Relaxed structures: amorphous SiO2/HfO2 with an oxide layer of 50% Lu and 50% Zr

Each slab has the added oxide between SiO2 below and HfO2 above. Learned potentials melted, quenched and relaxed it. DFT then relaxed only its middle, for up to 12 steps.

A slab (Hf24Lu4O110Si24Zr4), relaxed in r2SCAN:
166
Lattice="10.5 0 0 0 10.5 0 0 0 29" pbc="T T F"
O 9.397 2.346 5.242
O 8.346 4.826 5.249
O 0.727 4.237 5.276
Si 9.644 3.925 5.644
O 1.41 1.772 5.712
O 10.32 10.194 5.733
O 3.377 3.662 5.919
O 6.551 6.678 5.856
Si 10.37 1.303 6.028
Si 1.814 3.294 6.122
O 2.364 9.515 6.237
Si 7.235 5.285 6.365
O 6.019 4.172 6.511
O 4.699 8.564 6.461
Si 0.819 9.331 6.688
O 4.219 6.012 6.78
Si 5.361 7.169 6.848
Si 4.443 4.417 6.903
O 0.429 7.787 7.016
O 9.6 4.135 7.231
Si 3.451 9.07 7.365
O 9.992 1.498 7.609
O 1.483 3.366 7.72
O 7.773 5.666 7.875
O 2.749 7.837 8.203
O 0.869 9.965 8.188
Si 0.24 4.218 8.349
O 4.112 3.984 8.428
Si 1.226 7.245 8.364
O 5.928 7.349 8.375
O 4.053 10.207 8.368
O 0.948 5.666 8.461
Si 10.428 0.563 8.863
Si 7.314 6.751 8.961
O 8.235 8.102 9.007
O 6.425 10.123 9.341
O 5.126 1.854 9.418
O 9.067 10.493 9.471
Si 4.957 0.272 9.567
O 10.089 3.794 9.738
Si 7.848 9.499 9.707
Si 4.663 3.343 9.819
O 0.858 7.678 9.941
O 0.754 1.325 10.021
O 7.352 6.039 10.364
O 5.91 4.121 10.468
O 3.462 3.311 10.953
O 4.308 10.483 11.038
Si 10.327 4.36 11.228
O 1.033 5.386 11.317
O 7.781 9.257 11.32
Si 7.167 4.707 11.407
Si 1.04 7.023 11.449
Si 0.48 1.522 11.596
O 5.476 7.857 11.663
O 8.964 5.018 11.752
O 9.604 0.852 12.058
O 0.161 3.045 12.121
O 2.495 7.276 12.131
O 7.416 3.202 12.262
O 10.215 7.397 12.349
O 1.687 0.905 12.432
Si 6.594 8.755 12.354
Si 4.561 0.339 12.614
Si 3.724 3.238 12.579
O 6.753 5.603 12.733
O 4.744 1.943 12.802
Zr 4.32 6.662 12.764
Lu 9.447 9.408 12.946
O 4.507 4.611 13
O 5.935 10.08 13.02
O 7.591 8.074 13.442
Zr 8.651 2.274 13.562
Zr 8.679 6.214 13.588
O 2.593 3.107 13.671
O 3.463 10.272 13.69
Si 1.879 0.101 13.854
O 0.776 9.468 13.956
O 8.383 0.304 14.091
O 8.897 4.292 14.326
Lu 6.332 4.179 14.426
O 4.82 7.355 14.461
O 7.152 2.225 14.973
O 1.629 1.021 15.232
O 7.25 5.995 15.19
O 9.881 6.572 15.216
O 9.983 2.452 15.469
Lu 2.98 3.035 15.755
Hf 6.37 7.686 15.758
Hf 7.562 0.36 15.921
O 4.875 4.16 15.928
O 8.111 8.696 15.855
O 1.407 4.433 16.016
Hf 9.999 4.595 16.135
Si 0.22 1.183 16.159
O 5.856 9.768 16.264
O 9.582 0.068 16.403
Hf 9.979 8.238 16.576
O 1.21 9.169 16.831
O 0.859 1.429 17.633
O 6.253 6.82 17.551
O 6.882 1.249 17.715
O 0.156 6.488 17.653
O 3.607 1.044 17.833
O 3.348 3.621 17.812
Zr 5.165 4.84 17.877
O 10.144 3.82 18.042
O 3.498 6.212 17.983
O 7.057 4.076 18.139
Lu 1.718 4.973 18.207
Hf 5.365 10.389 18.183
Hf 2.072 10.158 18.273
O 9.163 8.464 18.416
O 3.822 9.058 18.43
O 6.507 9.197 19.237
Hf 6.922 2.508 19.347
Hf 0.128 2.381 19.394
Hf 7.038 7.383 19.389
Hf 3.47 2.425 19.459
Hf 3.379 7.442 19.502
Hf 10.444 7.405 19.505
O 5.095 3.64 19.597
O 1.563 8.707 19.555
O 8.759 1.697 19.84
O 1.734 3.52 19.788
O 1.746 0.973 19.918
O 5.265 1.126 19.894
O 1.702 6.257 19.98
O 8.732 6.389 20.017
O 5.257 6.514 19.952
O 3.489 2.303 21.601
O 6.989 2.305 21.602
O 10.483 2.307 21.604
O 3.488 7.555 21.613
O 6.99 7.557 21.615
O 10.481 7.558 21.616
O 3.491 5.029 21.805
O 6.992 5.03 21.807
O 10.491 5.031 21.809
O 3.49 10.276 21.799
O 6.991 10.277 21.802
O 10.49 10.278 21.802
Hf 1.74 0.892 22.085
Hf 5.242 0.891 22.085
Hf 8.74 0.895 22.087
Hf 1.741 6.144 22.099
Hf 5.243 6.143 22.098
Hf 8.74 6.147 22.102
Hf 3.491 3.554 23.188
Hf 6.992 3.554 23.19
Hf 10.491 3.555 23.191
Hf 3.49 8.81 23.194
Hf 6.991 8.809 23.196
Hf 10.489 8.811 23.197
O 1.74 2.261 23.555
O 5.24 2.26 23.557
O 8.739 2.262 23.562
O 1.744 4.702 23.622
O 5.241 4.701 23.62
O 8.742 4.703 23.623
O 1.738 7.515 23.569
O 5.239 7.514 23.57
O 8.738 7.515 23.577
O 1.742 9.957 23.616
O 5.239 9.957 23.616
O 8.741 9.958 23.619

A slab (Hf24Lu4O110Si24Zr4), relaxed in r2SCAN:
166
Lattice="10.5 0 0 0 10.5 0 0 0 29" pbc="T T F"
O 6.332 1.3 5.146
O 9.19 0.723 5.166
O 3.861 0.31 5.309
O 1.359 10.039 5.392
O 3.289 8.157 5.573
O 3.444 5.372 5.725
Si 7.74 1.018 5.92
Si 10.483 0.13 6.037
Si 4.929 1.329 5.999
Si 2.856 9.693 5.955
O 4.402 2.863 6.08
Si 3.821 6.833 6.352
O 5.456 6.79 6.369
O 7.414 4.981 6.639
O 1.947 3.514 6.725
Si 3.469 4.04 6.675
O 8.003 7.577 6.735
O 7.447 10.14 6.702
O 0.426 1.409 6.908
O 7.867 2.301 6.907
O 9.841 3.925 6.873
O 9.927 9.384 6.911
Si 6.879 6.454 7.064
Si 0.567 2.962 7.299
Si 8.284 3.799 7.334
Si 8.409 9.022 7.34
O 5.157 0.792 7.533
O 3.045 9.826 7.585
O 3.082 6.84 7.83
O 3.98 4.497 8.18
O 5.314 8.679 8.353
Si 4.472 10.071 8.359
O 6.716 6.516 8.683
O 0.556 2.949 8.917
O 8.104 3.951 8.926
Si 3.101 5.681 8.945
O 8.279 9.181 8.932
O 1.514 5.344 9.189
Si 6.727 8.153 9.17
O 3.889 10.473 9.828
Si 0.834 4.138 10.038
O 9.293 1.716 10.229
Si 8.712 3.252 10.291
O 1.118 0.22 10.379
O 3.839 5.699 10.367
O 5.304 2.705 10.492
O 9.872 4.316 10.718
O 6.757 8.427 10.744
Si 2.704 0.327 10.902
O 6.768 0.56 11.082
Si 10.178 0.631 11.1
O 1.826 3.889 11.301
Zr 3.955 3.894 11.269
O 9.115 9.883 11.396
O 3.003 1.786 11.549
Si 6.346 2.053 11.538
O 7.579 3.163 11.455
Si 7.501 9.686 11.506
O 2.837 9.722 12.109
O 0.115 1.252 12.519
O 4.7 4.45 12.995
O 7.05 9.265 13.012
O 5.827 2.076 13.076
Lu 1.58 2.504 13.11
Si 2.715 9.811 13.713
O 0.204 3.959 13.802
O 8.253 2.582 14.053
Zr 6.3 3.828 14.09
O 1.137 9.341 14.084
O 2.863 0.88 14.222
O 8.081 4.959 14.246
Si 9.285 3.808 14.445
O 3.845 8.945 14.478
Si 7.286 9.47 14.56
O 8.841 10.096 14.635
Si 10.433 9.828 15.032
O 2.634 5.675 15.233
O 6.438 0.141 15.295
O 5.931 5.561 15.419
Lu 4.211 7.009 15.447
O 7.028 8.134 15.428
O 0.255 0.888 15.541
O 9.711 6.221 15.542
Lu 4.47 1.01 15.769
Lu 8.094 1.506 15.827
O 6.155 2.805 15.92
Zr 7.785 6.278 15.909
O 2.442 2.726 16.098
O 9.477 3.381 16.053
Zr 1.079 6.424 16.104
O 10.268 8.788 16.227
Si 1.53 1.426 16.42
O 2.49 7.861 16.545
O 2.586 0.271 16.799
O 7.912 4.882 17.645
O 1.026 4.676 17.704
O 4.816 7.533 17.724
O 4.786 10.115 17.702
O 0.759 1.953 17.813
O 4.505 2.238 17.811
O 4.46 4.784 17.776
O 7.959 7.473 17.835
O 8.057 10.105 17.774
O 7.978 2.3 17.898
Hf 2.834 3.619 18.039
Hf 6.177 3.616 18.001
O 0.487 7.132 17.97
Hf 2.959 9.025 18.037
Hf 9.701 3.614 18.056
Hf 9.748 8.821 18.223
Hf 6.381 8.909 18.206
O 1.053 9.634 18.41
Hf 4.489 6.26 19.331
Hf 4.598 1.001 19.419
Hf 8.054 0.986 19.448
Hf 7.972 6.204 19.436
Hf 1.047 0.817 19.527
O 6.228 5.124 19.531
Hf 0.971 6.084 19.495
O 9.682 5.048 19.552
O 2.76 5.112 19.552
O 2.685 2.448 19.741
O 2.815 7.657 19.703
O 2.947 10.427 19.7
O 6.318 10.354 19.685
O 9.689 10.358 19.724
O 9.748 2.412 19.822
O 6.215 2.46 19.788
O 9.611 7.629 19.937
O 6.277 7.686 19.857
O 0.991 1.303 21.516
O 4.487 1.304 21.518
O 7.99 1.303 21.517
O 0.991 6.554 21.521
O 4.488 6.553 21.522
O 7.987 6.555 21.521
O 0.988 3.825 21.709
O 4.489 3.826 21.714
O 7.989 3.826 21.712
O 0.988 9.075 21.712
O 4.492 9.078 21.711
O 7.988 9.075 21.715
Hf 2.738 2.708 22.002
Hf 6.238 2.708 22.002
Hf 9.739 2.707 22.002
Hf 2.74 7.958 22.005
Hf 6.237 7.957 22.008
Hf 9.739 7.957 22.006
Hf 0.989 0.042 23.098
Hf 4.49 0.042 23.099
Hf 7.989 0.041 23.1
Hf 0.989 5.291 23.1
Hf 4.488 5.292 23.103
Hf 7.989 5.292 23.101
O 2.737 1.331 23.474
O 6.24 1.326 23.469
O 9.739 1.327 23.471
O 2.736 4.14 23.529
O 6.24 4.136 23.531
O 9.739 4.138 23.529
O 2.739 6.582 23.477
O 6.236 6.577 23.477
O 9.739 6.578 23.475
O 2.74 9.392 23.528
O 6.238 9.386 23.536
O 9.739 9.388 23.532

A slab (Hf24Lu4O110Si24Zr4), relaxed in r2SCAN:
166
Lattice="10.5 0 0 0 10.5 0 0 0 29" pbc="T T F"
O 3.067 4.83 5.13
O 5.625 4.54 5.25
O 4.667 7.1 5.198
O 2.52 8.545 5.325
O 5.421 1.825 5.511
O 1.335 2.779 5.539
Si 4.436 5.567 5.644
O 4.965 9.688 5.643
O 0.708 10.421 5.582
O 0.04 7.7 5.66
O 9.241 5.176 5.77
Si 4.02 8.399 5.934
O 3.071 0.876 6.031
O 7.597 3.036 6.009
Si 1.106 8.886 6.042
Si 1.522 1.25 6.145
Si 5.995 3.208 6.115
Si 2.011 4.146 6.172
Si 4.64 0.647 6.276
Si 10.241 6.297 6.438
O 1.077 5.396 6.626
Si 8.636 4.002 6.74
O 4.352 5.691 7.265
O 9.753 3.099 7.481
O 2.792 3.655 7.525
O 5.402 3.393 7.639
O 3.855 8.33 7.564
O 1.115 1.322 7.69
O 1.316 8.785 7.669
O 5.012 0.699 7.86
O 7.817 4.798 7.896
O 9.558 6.74 7.857
Si 4.153 4.334 8.124
Si 10.461 2.067 8.498
Si 2.661 8.774 8.586
Si 8.626 5.834 8.825
Si 4.786 0.02 9.273
O 7.46 6.899 9.303
O 3.21 10.095 9.34
O 0.668 3.194 9.543
O 5.914 9.358 9.506
O 9.679 1.125 9.594
O 4.08 4.611 9.673
O 2.539 7.642 9.721
O 9.34 5.068 10.054
Si 6.665 8.028 10.17
O 4.811 1.293 10.281
Si 10.431 4.061 10.698
Lu 3.766 6.335 10.713
O 7.935 8.669 10.994
O 5.541 7.341 11.068
Si 9.88 1.28 11.223
O 9.786 2.859 11.63
O 0.846 5.039 11.637
O 0.751 0.558 11.726
Si 4.562 1.552 11.826
O 8.712 0.489 12.074
O 4.982 3.085 12.156
Si 8.468 9.361 12.302
O 5.5 0.38 12.474
O 3.114 1.174 12.474
O 3.028 5.952 12.763
Si 1.827 0.321 12.924
O 9.713 8.677 13.03
Si 1.47 5.459 13.079
O 2.009 9.262 13.428
O 7.297 9.383 13.442
Si 5.655 3.624 13.549
Si 5.737 9.789 13.591
O 6.992 2.765 13.726
O 5.962 5.259 13.807
O 4.738 8.568 13.924
O 1.326 4.155 14.027
O 1.076 6.794 13.964
O 1.185 0.882 14.341
Hf 3.007 7.45 14.285
Zr 7.806 1.139 14.623
O 4.519 3.239 14.635
Zr 0.123 9.058 14.743
O 9.306 2.624 14.82
O 5.894 0.09 15.016
Zr 0.841 2.698 15.209
O 8.297 5.459 15.187
Si 6.705 5.753 15.212
O 9.281 10.363 15.226
O 3.36 5.928 15.697
O 6.247 7.119 16.011
O 2.974 8.486 16.054
Lu 5.01 9.077 16.233
O 7.195 1.957 16.329
Hf 8.341 3.727 16.263
Hf 4.152 4.151 16.285
O 6.274 4.529 16.265
O 10.478 7.95 16.424
O 2.506 2.89 16.459
O 10.31 3.122 16.998
Lu 2.927 6.973 17.718
O 4.819 0.202 17.919
O 4.774 2.895 17.935
O 8.283 5.539 17.975
Hf 9.803 7.041 18.018
O 1.048 0.619 18.119
Lu 3.011 1.604 18.133
O 4.582 5.502 18.075
O 1.058 5.906 18.105
O 4.842 8.081 18.088
O 8.012 8.119 18.083
O 8.184 0.438 18.268
O 8.106 2.989 18.268
Hf 6.442 1.725 18.397
Hf 6.444 6.882 18.355
Zr 9.822 1.73 18.496
O 2.693 8.573 19.253
O 2.683 3.292 19.423
O 10.127 8.52 19.391
Hf 4.653 9.509 19.632
Hf 8.154 9.497 19.638
Hf 4.55 4.266 19.653
Hf 8.195 4.4 19.716
Hf 1.176 4.663 19.696
Hf 1.201 9.798 19.692
O 10.093 3.256 19.79
O 6.329 3.18 19.896
O 6.4 8.392 19.924
O 6.467 5.709 20.037
O 6.335 0.439 20.068
O 2.995 0.469 20.108
O 9.828 5.793 20.122
O 9.895 0.463 20.187
O 2.922 5.718 20.169
O 1.157 4.58 21.78
O 4.654 4.578 21.782
O 8.154 4.579 21.78
O 1.156 9.83 21.778
O 4.654 9.828 21.779
O 8.156 9.829 21.777
O 1.157 1.857 21.973
O 4.656 1.856 21.974
O 8.155 1.856 21.973
O 1.157 7.106 21.974
O 4.656 7.105 21.977
O 8.157 7.105 21.973
Hf 2.905 0.743 22.263
Hf 6.405 0.743 22.262
Hf 9.906 0.743 22.262
Hf 2.905 5.992 22.265
Hf 6.406 5.992 22.265
Hf 9.906 5.992 22.264
Hf 1.157 3.328 23.363
Hf 4.656 3.328 23.364
Hf 8.156 3.328 23.363
Hf 1.156 8.579 23.363
Hf 4.657 8.578 23.364
Hf 8.157 8.578 23.361
O 2.903 4.623 23.74
O 6.405 4.624 23.739
O 9.906 4.621 23.736
O 2.904 9.873 23.737
O 6.407 9.874 23.736
O 9.904 9.872 23.734
O 2.907 2.181 23.788
O 6.406 2.182 23.788
O 9.905 2.181 23.787
O 2.906 7.432 23.789
O 6.407 7.433 23.787
O 9.906 7.431 23.788

A slab (Hf24Lu4O110Si24Zr4), relaxed in r2SCAN:
166
Lattice="10.5 0 0 0 10.5 0 0 0 29" pbc="T T F"
O 4.816 9.271 5.101
O 5.303 1.534 5.228
O 2.946 6.941 5.325
O 7.318 10.379 5.313
O 1.127 8.597 5.416
O 5.71 4.229 5.529
Si 5.718 0.02 5.675
O 1.994 0.681 5.745
O 5.503 6.865 5.809
Si 4.252 7.87 5.817
O 0.053 6.23 5.892
O 7.854 5.862 6.027
Si 1.434 7.113 6.01
O 9.991 10.393 6.019
Si 5.011 2.874 6.11
O 3.381 3.003 6.076
O 0.699 2.908 6.185
Si 1.025 9.971 6.244
Si 8.499 0.38 6.325
O 8.59 2.023 6.302
Si 6.28 5.552 6.316
Si 2.096 2.129 6.501
Si 9.253 5.872 6.86
Si 9.8 2.844 7.032
O 5.594 0.103 7.298
O 3.852 8.416 7.284
O 9.397 4.352 7.398
O 1.685 7.072 7.63
O 5.571 2.79 7.654
O 1.512 9.627 7.774
O 8.112 10.235 7.768
O 6.005 5.307 7.917
O 2.183 1.842 8.105
O 9.069 6.907 8.123
Si 2.499 8.381 8.166
O 10.091 1.973 8.369
Si 6.66 10.375 8.48
Si 5.738 3.947 8.793
O 6.327 8.823 8.864
Si 1.024 2.26 9.155
O 4.14 4.157 9.2
O 1.402 3.834 9.435
Si 9.079 6.997 9.73
O 6.589 0.736 9.838
O 2.791 8.293 9.752
Si 2.837 4.25 10.114
O 6.518 3.771 10.179
Si 6.278 7.962 10.198
O 9.794 8.346 10.224
O 5.012 6.982 10.289
O 7.546 6.983 10.264
O 9.799 5.769 10.51
O 1.18 1.499 10.566
O 2.661 5.778 10.612
Si 3.464 7.156 10.715
Si 7.013 0.048 11.261
O 8.606 10.346 11.308
O 3.045 3.226 11.366
O 6.271 9.091 11.402
Si 9.624 9.123 11.65
O 8.809 3.574 11.72
Si 2.169 1.922 11.814
Si 9.499 5.034 11.906
Zr 6.755 4.03 12.176
O 0.529 9.517 12.225
O 3.124 0.75 12.332
O 3.486 7.658 12.253
O 6.594 1.071 12.441
O 8.066 5.725 12.622
O 8.879 8.181 12.768
O 5.311 5.186 12.925
Lu 2.383 9.455 13.035
O 1.26 2.361 13.095
O 0.043 4.913 13.078
Si 8.136 7.063 13.644
Lu 9.818 2.954 13.768
Si 7.347 1.338 13.891
O 7.393 2.984 13.86
Zr 4.748 6.888 13.884
O 8.905 0.884 13.961
O 6.616 7.481 14.005
O 3.417 8.362 14.665
O 9.012 6.642 14.938
O 1.46 10.378 14.899
O 6.598 0.653 15.097
Lu 2.117 2.038 15.061
O 0.091 2.189 15.628
Lu 9.991 0.139 15.74
O 3.657 0.765 15.728
O 4.519 6.21 15.806
O 5.313 2.998 16.039
Hf 2.853 9.462 16.236
O 8.62 8.921 16.418
O 2.47 3.578 16.535
Zr 5.403 1.075 16.631
Hf 9.822 7.286 16.624
O 0.78 8.613 16.61
O 4.938 9.351 16.821
Zr 4.376 4.452 16.883
Hf 4.88 7.555 17.567
O 10.453 5.691 17.816
O 2.902 8.022 17.888
O 2.364 0.073 18.02
O 6.937 0.45 17.951
O 5.751 5.479 17.977
O 9.881 0.052 18.174
O 3.008 5.387 18.233
Hf 1.39 3.988 18.257
Hf 8.036 9.332 18.307
O 6.836 7.757 18.475
O 4.844 1.861 18.589
O 10.38 2.822 18.718
O 9.607 7.968 18.689
Hf 1.007 9.191 18.721
O 2.484 2.849 19.417
O 4.699 7.52 19.627
Hf 3.07 1.062 19.67
Hf 6.387 1.197 19.783
Hf 9.653 1.41 19.779
Hf 6.284 6.132 19.795
Hf 10.066 6.29 19.791
Hf 2.977 6.513 19.846
O 7.948 2.381 19.925
O 1.245 7.673 20.014
O 1.135 0.076 20.25
O 1.162 5.104 20.202
O 8.222 5.532 20.196
O 8.08 10.263 20.213
O 4.715 0.025 20.349
O 4.634 5.13 20.391
O 2.917 1.119 21.925
O 6.412 1.116 21.927
O 9.917 1.115 21.931
O 2.919 6.369 21.933
O 6.414 6.366 21.936
O 9.914 6.365 21.936
O 2.911 3.843 22.128
O 6.413 3.841 22.127
O 9.917 3.838 22.127
O 2.913 9.094 22.131
O 6.415 9.088 22.126
O 9.914 9.09 22.122
Hf 1.164 4.954 22.42
Hf 4.663 4.956 22.421
Hf 8.166 4.955 22.418
Hf 1.163 10.206 22.412
Hf 4.665 10.203 22.413
Hf 8.164 10.204 22.412
Hf 2.913 2.366 23.513
Hf 6.412 2.368 23.511
Hf 9.915 2.369 23.514
Hf 2.914 7.619 23.517
Hf 6.415 7.617 23.517
Hf 9.915 7.622 23.515
O 1.172 1.073 23.886
O 4.666 1.073 23.885
O 8.157 1.076 23.883
O 1.162 3.513 23.946
O 4.66 3.513 23.941
O 8.166 3.515 23.938
O 1.17 6.326 23.889
O 4.664 6.323 23.895
O 8.166 6.325 23.891
O 1.16 8.766 23.94
O 4.665 8.763 23.939
O 8.165 8.767 23.939

A slab (Hf24Lu4O110Si24Zr4), relaxed in r2SCAN:
166
Lattice="10.5 0 0 0 10.5 0 0 0 29" pbc="T T F"
O 3.835 1.949 5.342
O 5.42 7.312 5.34
O 4.566 9.791 5.424
O 7.179 9.641 5.502
O 4.214 4.76 5.589
O 2.009 0.063 5.775
O 0.617 8.298 5.832
O 9.753 10.49 5.834
O 2.869 7.014 5.88
Si 5.799 8.831 5.907
Si 3.579 0.453 5.985
O 0.619 5.64 5.968
Si 4.319 6.324 6.084
O 7.817 1.751 6.191
Si 3.627 3.347 6.188
Si 8.202 0.136 6.314
Si 0.658 9.84 6.33
O 2.006 3.444 6.365
Si 1.352 7.005 6.428
O 9.778 3.491 6.476
Si 0.667 4.243 6.798
Si 8.435 2.931 7.176
O 5.976 8.555 7.5
O 3.978 0.544 7.563
O 4.425 3.103 7.583
O 7.401 4.099 7.699
O 4.625 6.351 7.687
O 0.725 9.852 7.939
O 8.092 10.269 7.909
O 1.272 7.04 8.062
Si 4.677 1.736 8.422
O 0.771 4.534 8.396
O 8.822 2.155 8.543
O 9.318 5.953 8.462
Si 5.634 7.336 8.513
O 6.238 1.427 8.746
Si 7.919 5.206 8.849
Si 0.398 5.999 8.898
Si 7.788 0.97 8.957
O 6.863 6.361 8.962
Si 1.321 9.927 9.492
O 1.343 1.017 9.829
O 3.886 1.892 9.813
O 4.854 7.765 9.846
O 2.871 9.443 9.864
O 1.173 6.034 10.31
O 8.033 4.69 10.423
O 7.837 0.549 10.501
O 0.224 9.141 10.454
Si 2.481 1.883 10.612
O 1.93 3.408 10.758
O 9.282 6.905 10.794
Si 4.147 8.878 10.792
O 5.568 9.722 11.202
Si 1.272 4.757 11.293
Si 8.934 5.5 11.536
Si 9.762 8.3 11.476
Si 7.124 10.094 11.604
O 10.256 4.612 11.821
O 8.315 8.983 11.824
O 2.765 1.238 12.054
O 3.438 8.37 12.161
O 4.78 4.472 12.423
O 2.141 5.336 12.515
O 8.324 3.148 12.805
O 0.09 7.798 12.8
O 8.285 5.923 12.992
O 7.036 0.286 13.068
Lu 6.673 4.387 13.284
Si 3.463 4.762 13.266
O 0.417 2.288 13.371
Zr 2.065 7.97 13.626
Si 9.535 2.958 13.838
Zr 2.12 1.384 13.922
O 3.695 6.12 14.148
O 1.419 9.834 14.066
O 6.248 2.547 14.205
O 3.065 3.478 14.214
Si 7.227 1.285 14.307
O 8.83 1.564 14.694
O 9.735 4.318 14.725
Hf 9.617 6.381 14.721
O 3.972 0.946 14.896
O 0.994 6.999 15.111
O 9.011 8.33 15.29
O 5.896 4.842 15.404
O 6.062 8.18 15.425
O 3.428 8.305 15.421
Lu 10.157 10.277 15.46
Lu 4.643 2.894 15.575
O 6.632 0.584 15.665
Zr 4.823 6.58 15.722
O 1.233 1.253 15.819
Zr 4.783 9.869 15.799
O 8.371 6.128 16.394
Hf 7.663 8.142 16.788
O 3.474 6.01 17.171
Lu 2.021 7.986 17.155
O 8.594 10.098 17.19
O 3.209 2.918 17.337
O 3.392 10.156 17.28
O 5.839 2.819 17.421
O 8.31 2.84 17.441
O 0.684 9.754 17.377
Hf 7.178 4.628 17.54
O 6.092 6.53 17.52
O 0.803 6.227 17.617
O 5.947 9.743 17.585
Hf 1.901 1.161 17.727
O 0.707 2.964 17.726
Hf 7.22 1.095 17.788
Hf 1.973 4.577 17.973
O 8.694 7.962 18.587
O 3.404 8.051 18.832
O 8.669 4.821 18.901
Hf 9.697 2.908 19.005
Hf 9.84 9.806 18.96
Hf 4.53 2.839 19.051
Hf 4.681 6.443 19.051
Hf 9.956 6.437 19.078
Hf 4.533 9.779 19.07
O 8.652 1.073 19.238
O 3.394 1.157 19.257
O 5.976 4.606 19.327
O 0.652 1.001 19.392
O 5.941 1.138 19.442
O 3.399 4.614 19.355
O 0.57 8.157 19.544
O 0.644 4.622 19.576
O 5.783 8.111 19.618
O 4.736 2.873 21.157
O 9.991 2.857 21.159
O 4.739 6.363 21.158
O 9.995 6.36 21.16
O 4.738 9.861 21.15
O 9.988 9.866 21.153
O 7.27 6.361 21.347
O 2.015 9.866 21.345
O 2.015 2.867 21.357
O 7.264 2.866 21.352
O 2.018 6.364 21.353
O 7.262 9.862 21.357
Hf 0.9 1.114 21.639
Hf 6.152 1.115 21.639
Hf 0.902 4.615 21.645
Hf 6.149 4.615 21.642
Hf 0.902 8.115 21.637
Hf 6.151 8.11 21.639
Hf 3.486 2.866 22.743
Hf 8.736 2.862 22.741
Hf 3.487 6.365 22.743
Hf 8.735 6.361 22.74
Hf 3.486 9.864 22.733
Hf 8.738 9.862 22.738
O 4.778 1.116 23.106
O 10.029 1.11 23.113
O 4.78 4.618 23.117
O 10.029 4.61 23.114
O 4.779 8.115 23.11
O 10.029 8.117 23.107
O 2.339 1.113 23.164
O 7.589 1.115 23.166
O 2.338 4.618 23.174
O 7.588 4.615 23.169
O 2.339 8.118 23.164
O 7.589 8.108 23.166
